Relaxed structures: W3RhB3

One point defect at a time was put into W3RhB3: B vacancy (next to 2 B); B vacancy (next to 1 B); W-on-Rh antisite. The perfect cell has 42 atoms. Its lattice was held, and the atoms relaxed.

W3RhB3 (Cmcm), relaxed in r2SCAN:
{"group": "Cmcm", "cell": {"a": 3.193, "b": 8.637, "c": 11.081}, "sites": [["B", "4c", 0, 0.2896, 0.75], ["B", "8f", 0, 0.4066, 0.611], ["Rh", "4a", 0, 0, 0], ["W", "4c", 0, 0.0015, 0.25], ["W", "8f", 0, 0.2858, 0.1135]]}

W3RhB3 (Cmcm), relaxed in PBEsol:
{"group": "Cmcm", "cell": {"a": 3.189, "b": 8.609, "c": 11.03}, "sites": [["B", "4c", 0, 0.2896, 0.75], ["B", "8f", 0, 0.4071, 0.6107], ["Rh", "4a", 0, 0, 0], ["W", "4c", 0, 0.0011, 0.25], ["W", "8f", 0, 0.2858, 0.1132]]}

W3RhB3 (Cmcm), relaxed in r2SCAN+SOC:
{"group": "Cmcm", "cell": {"a": 3.193, "b": 8.63, "c": 11.086}, "sites": [["B", "4c", 0, 0.2898, 0.75], ["B", "8f", 0, 0.4068, 0.6111], ["Rh", "4a", 0, 0, 0], ["W", "4c", 0, 0.0013, 0.25], ["W", "8f", 0, 0.2858, 0.1136]]}

A neutral B vacancy (next to 2 B) in W3RhB3 (Cmcm), 42-atom cell, relaxed in r2SCAN:
{"group": "Amm2", "cell": {"a": 11.081, "b": 9.58, "c": 8.637}, "sites": [["B", "2b", 0.5, 0, 0.6226], ["B", "4c", 0.1354, 0, 0.9279], ["B", "4c", 0.3595, 0, 0.7408], ["B", "4d", 0, 0.1692, 0.5449], ["B", "4e", 0.5, 0.1662, 0.1221], ["B", "8f", 0.1377, 0.1666, 0.4291], ["B", "8f", 0.3608, 0.1657, 0.2383], ["Rh", "4c", 0.25, 0, 0.3344], ["Rh", "8f", 0.2495, 0.1698, 0.8319], ["W", "2a", 0, 0, 0.3342], ["W", "2b", 0.5, 0, 0.3307], ["W", "4c", 0.1369, 0, 0.6228], ["W", "4c", 0.3628, 0, 0.0451], ["W", "4d", 0, 0.1662, 0.836], ["W", "4e", 0.5, 0.1673, 0.8302], ["W", "8f", 0.1346, 0.1609, 0.1185], ["W", "8f", 0.3636, 0.1667, 0.5473]]}

A neutral B vacancy (next to 2 B) in W3RhB3 (Cmcm), 42-atom cell, relaxed in PBEsol:
{"group": "Amm2", "cell": {"a": 11.03, "b": 9.566, "c": 8.609}, "sites": [["B", "2b", 0.5, 0, 0.6224], ["B", "4c", 0.1355, 0, 0.9269], ["B", "4c", 0.3593, 0, 0.7411], ["B", "4d", 0, 0.1693, 0.5449], ["B", "4e", 0.5, 0.1662, 0.1219], ["B", "8f", 0.1382, 0.1667, 0.4286], ["B", "8f", 0.3606, 0.1657, 0.2391], ["Rh", "4c", 0.25, 0, 0.3343], ["Rh", "8f", 0.2494, 0.1694, 0.8319], ["W", "2a", 0, 0, 0.3343], ["W", "2b", 0.5, 0, 0.331], ["W", "4c", 0.1373, 0, 0.6225], ["W", "4c", 0.3621, 0, 0.0453], ["W", "4d", 0, 0.1663, 0.8356], ["W", "4e", 0.5, 0.1672, 0.8305], ["W", "8f", 0.135, 0.1608, 0.1186], ["W", "8f", 0.363, 0.1668, 0.5474]]}

A neutral B vacancy (next to 1 B) in W3RhB3 (Cmcm), 42-atom cell, relaxed in r2SCAN:
41
Lattice="4.7902 4.3184 0 -4.7902 4.3184 0 0 0 11.081" pbc="T T T"
Rh -4.769 4.313 0.006
Rh -1.618 4.313 0.006
B -3.193 5.138 1.233
B -0.009 5.103 1.242
B 3.202 5.103 1.242
W -0.005 2.473 1.267
W -1.592 6.792 1.267
W 1.597 6.773 1.267
W 0.013 0.016 2.775
B -1.596 1.803 2.784
B 1.597 1.836 2.778
W -1.609 4.334 2.775
W 1.597 4.333 2.776
B -0.001 6.122 2.784
W -0.019 2.487 4.299
B -3.193 5.164 4.297
W 1.597 6.749 4.315
W -1.578 6.806 4.299
B -0.059 5.078 4.375
B 3.252 5.078 4.375
Rh 1.597 4.311 5.533
Rh -4.653 4.31 5.571
Rh -1.734 4.31 5.571
W -1.615 1.842 6.768
W 1.597 1.882 6.771
B -0.05 3.537 6.755
B 3.243 3.537 6.755
W 0.018 6.16 6.768
B -0.004 2.504 8.298
W -1.589 4.313 8.307
W 1.597 4.312 8.3
W 4.782 4.313 8.307
B -1.592 6.822 8.298
B 1.597 6.822 8.262
W -1.593 1.84 9.816
W 1.597 1.854 9.818
B -3.193 3.516 9.774
B -0.009 3.531 9.834
B 3.202 3.531 9.834
W -0.004 6.158 9.816
Rh 1.597 4.313 11.073

A neutral B vacancy (next to 1 B) in W3RhB3 (Cmcm), 42-atom cell, relaxed in PBEsol:
41
Lattice="4.7829 4.3044 0 -4.7829 4.3044 0 0 0 11.03" pbc="T T T"
Rh -4.761 4.3 0.005
Rh -1.617 4.3 0.005
B -3.189 5.12 1.224
B -0.009 5.081 1.232
B 3.197 5.081 1.232
W -0.007 2.466 1.255
W 1.594 6.75 1.255
W -1.588 6.77 1.255
W 0.015 0.014 2.761
B -1.594 1.796 2.77
B 1.594 1.835 2.764
W -1.609 4.318 2.761
W 1.594 4.316 2.763
B 0 6.101 2.77
W -0.021 2.48 4.283
B -3.189 5.15 4.278
W 1.594 6.725 4.297
W -1.573 6.785 4.283
B -0.061 5.055 4.36
B 3.249 5.055 4.36
Rh -4.641 4.294 5.546
Rh -1.736 4.294 5.546
Rh 1.594 4.296 5.509
W -1.612 1.835 6.734
W 1.594 1.876 6.739
B -0.05 3.529 6.718
B 3.239 3.529 6.718
W 0.018 6.139 6.734
B 1.594 6.801 8.227
B -0.005 2.496 8.26
W -1.592 4.301 8.268
W 1.594 4.302 8.262
B -1.589 6.801 8.26
W -0.002 8.606 8.268
B -3.189 3.508 9.739
W -1.591 1.835 9.776
W 1.594 1.85 9.777
B -0.01 3.526 9.792
B 3.198 3.526 9.792
W -0.004 6.139 9.776
Rh 1.594 4.299 11.022

A neutral W-on-Rh antisite in W3RhB3 (Cmcm), 42-atom cell, relaxed in r2SCAN:
{"group": "C2/m", "cell": {"a": 8.637, "b": 9.58, "c": 11.081, "beta": 90.0}, "sites": [["B", "4i", 0.0854, 0.5, 0.1076], ["B", "4i", 0.0923, 0.5, 0.3893], ["B", "4i", 0.2064, 0.5, 0.2511], ["B", "8j", 0.0969, 0.1671, 0.3911], ["B", "8j", 0.1015, 0.1651, 0.1176], ["B", "8j", 0.2153, 0.1664, 0.2523], ["Rh", "2c", 0, 0, 0.5], ["Rh", "4g", 0, 0.3155, 0], ["Rh", "4h", 0, 0.3315, 0.5], ["W", "2a", 0, 0, 0], ["W", "4i", 0.0055, 0, 0.2543], ["W", "4i", 0.2062, 0.5, 0.8845], ["W", "4i", 0.2128, 0.5, 0.6106], ["W", "8j", 0.0024, 0.3323, 0.2514], ["W", "8j", 0.2137, 0.1654, 0.614], ["W", "8j", 0.2148, 0.161, 0.8859]]}

A neutral W-on-Rh antisite in W3RhB3 (Cmcm), 42-atom cell, relaxed in PBEsol:
{"group": "C2/m", "cell": {"a": 8.609, "b": 9.566, "c": 11.03, "beta": 90.0}, "sites": [["B", "4i", 0.0845, 0.5, 0.1071], ["B", "4i", 0.0914, 0.5, 0.3897], ["B", "4i", 0.2061, 0.5, 0.2512], ["B", "8j", 0.0964, 0.167, 0.3913], ["B", "8j", 0.1015, 0.1652, 0.1175], ["B", "8j", 0.2157, 0.1665, 0.2524], ["Rh", "2c", 0, 0, 0.5], ["Rh", "4g", 0, 0.3156, 0], ["Rh", "4h", 0, 0.3314, 0.5], ["W", "2a", 0, 0, 0], ["W", "4i", 0.0053, 0, 0.254], ["W", "4i", 0.206, 0.5, 0.8852], ["W", "4i", 0.2127, 0.5, 0.6103], ["W", "8j", 0.002, 0.3322, 0.2514], ["W", "8j", 0.2137, 0.1653, 0.6135], ["W", "8j", 0.215, 0.1609, 0.886]]}

A neutral W-on-Rh antisite in W3RhB3 (Cmcm), 42-atom cell, relaxed in r2SCAN+SOC:
{"group": "C2/m", "cell": {"a": 8.63, "b": 9.58, "c": 11.086, "beta": 90.0}, "sites": [["B", "4i", 0.0853, 0.5, 0.1077], ["B", "4i", 0.0921, 0.5, 0.3892], ["B", "4i", 0.2062, 0.5, 0.2512], ["B", "8j", 0.0964, 0.1671, 0.3911], ["B", "8j", 0.1009, 0.1653, 0.1176], ["B", "8j", 0.2148, 0.1665, 0.2523], ["Rh", "2c", 0, 0, 0.5], ["Rh", "4g", 0, 0.3161, 0], ["Rh", "4h", 0, 0.3318, 0.5], ["W", "2a", 0, 0, 0], ["W", "4i", 0.0051, 0, 0.2542], ["W", "4i", 0.2066, 0.5, 0.8846], ["W", "4i", 0.213, 0.5, 0.6109], ["W", "8j", 0.0021, 0.3324, 0.2514], ["W", "8j", 0.2137, 0.1655, 0.614], ["W", "8j", 0.2148, 0.1609, 0.8857]]}
